Relaxed crystal structures

La11Ni4Ag9 (Cmmm), relaxed in r2SCAN+rVV10:
{"group": "Cmmm", "cell": {"a": 14.43, "b": 21.676, "c": 3.748}, "sites": [["La", "2a", 0, 0, 0], ["La", "4g", 0.306, 0, 0], ["La", "4i", 0, 0.1671, 0], ["La", "4i", 0, 0.3725, 0], ["La", "8p", 0.244, 0.1689, 0], ["Ni", "8q", 0.1506, 0.3999, 0.5], ["Ag", "2c", 0.5, 0, 0.5], ["Ag", "8q", 0.103, 0.2674, 0.5], ["Ag", "8q", 0.1456, 0.07, 0.5]]}

Ca2Ni3Rh (R-3m), relaxed in r2SCAN+rVV10:
{"group": "R-3m", "cell": {"a": 5.024, "c": 12.702}, "sites": [["Ca", "6c", 0, 0, 0.3755], ["Ni", "9d", 0.5, 0, 0.5], ["Rh", "3a", 0, 0, 0]]}

Ca2Ni3Rh (R-3m), relaxed in PBEsol:
{"group": "R-3m", "cell": {"a": 5.015, "c": 12.643}, "sites": [["Ca", "6c", 0, 0, 0.3754], ["Ni", "9d", 0.5, 0, 0.5], ["Rh", "3a", 0, 0, 0]]}

TmNi3As2 (C2/m), relaxed in r2SCAN+rVV10:
{"group": "C2/m", "cell": {"a": 15.287, "b": 3.779, "c": 9.257, "beta": 106.48}, "sites": [["Tm", "2a", 0, 0, 0], ["Tm", "4i", 0.1557, 0, 0.7008], ["Ni", "2d", 0, 0.5, 0.5], ["Ni", "4i", 0.0447, 0, 0.341], ["Ni", "4i", 0.216, 0, 0.3883], ["Ni", "4i", 0.3249, 0, 0.032], ["Ni", "4i", 0.377, 0, 0.7983], ["As", "4i", 0.1995, 0, 0.13], ["As", "4i", 0.3592, 0, 0.5425], ["As", "4i", 0.4644, 0, 0.2162]]}

TmNi3As2 (Pmmn), relaxed in r2SCAN+rVV10:
{"group": "Pmmn", "origin": 2, "cell": {"a": 10.705, "b": 3.816, "c": 12.57}, "sites": [["Tm", "2a", 0.25, 0.25, 0.978], ["Tm", "4f", 0.4316, 0.25, 0.7081], ["Ni", "2b", 0.25, 0.75, 0.8009], ["Ni", "2a", 0.25, 0.25, 0.5164], ["Ni", "2b", 0.25, 0.75, 0.3447], ["Ni", "4f", 0.5544, 0.25, 0.9265], ["Ni", "4f", 0.3715, 0.25, 0.2082], ["Ni", "4f", 0.5826, 0.25, 0.4979], ["As", "2b", 0.25, 0.75, 0.624], ["As", "2b", 0.25, 0.75, 0.1552], ["As", "4f", 0.5653, 0.25, 0.1129], ["As", "4f", 0.4041, 0.25, 0.3895]]}

LuCo3NiB (Cmmm), relaxed in r2SCAN+rVV10:
{"group": "Cmmm", "cell": {"a": 4.818, "b": 8.734, "c": 6.79}, "sites": [["Lu", "2a", 0, 0, 0], ["Lu", "2d", 0, 0, 0.5], ["Co", "4i", 0, 0.3084, 0], ["Co", "8m", 0.25, 0.25, 0.292], ["Ni", "4l", 0, 0.5, 0.2721], ["B", "4j", 0, 0.3457, 0.5]]}

LuCo3NiB (P6/mmm), relaxed in r2SCAN+rVV10:
{"group": "P6/mmm", "cell": {"a": 4.884, "c": 6.821}, "sites": [["Lu", "1a", 0, 0, 0], ["Lu", "1b", 0, 0, 0.5], ["Ni", "2c", "1/3", "2/3", 0], ["B", "2d", "1/3", "2/3", 0.5], ["Co", "6i", 0.5, 0, 0.2865]]}

Sc11Ni4Cu9 (Cmmm), relaxed in r2SCAN+rVV10:
{"group": "Cmmm", "cell": {"a": 12.695, "b": 18.867, "c": 3.221}, "sites": [["Sc", "2a", 0, 0, 0], ["Sc", "4g", 0.2748, 0, 0], ["Sc", "4i", 0, 0.1711, 0], ["Sc", "4i", 0, 0.3659, 0], ["Sc", "8p", 0.2432, 0.17, 0], ["Ni", "8q", 0.1488, 0.4073, 0.5], ["Cu", "2c", 0.5, 0, 0.5], ["Cu", "8q", 0.1067, 0.2661, 0.5], ["Cu", "8q", 0.1324, 0.0771, 0.5]]}

Sc11Ni4Cu9 (P4/mmm), relaxed in r2SCAN+rVV10:
{"group": "P4/mmm", "cell": {"a": 3.187, "c": 37.356}, "sites": [["Sc", "1a", 0, 0, 0], ["Ni", "2h", 0.5, 0.5, 0.0414], ["Sc", "2g", 0, 0, 0.0827], ["Cu", "2h", 0.5, 0.5, 0.1278], ["Sc", "2g", 0, 0, 0.1704], ["Cu", "2h", 0.5, 0.5, 0.2124], ["Cu", "2g", 0, 0, 0.244], ["Sc", "2h", 0.5, 0.5, 0.286], ["Cu", "2g", 0, 0, 0.3286], ["Sc", "2h", 0.5, 0.5, 0.3735], ["Ni", "2g", 0, 0, 0.4148], ["Sc", "2h", 0.5, 0.5, 0.456], ["Cu", "1b", 0, 0, 0.5]]}

Ce2NiRh3 (R-3m), relaxed in r2SCAN+rVV10:
{"group": "R-3m", "cell": {"a": 5.359, "c": 12.123}, "sites": [["Ce", "6c", 0, 0, 0.3741], ["Ni", "3a", 0, 0, 0], ["Rh", "9d", 0.5, 0, 0.5]]}
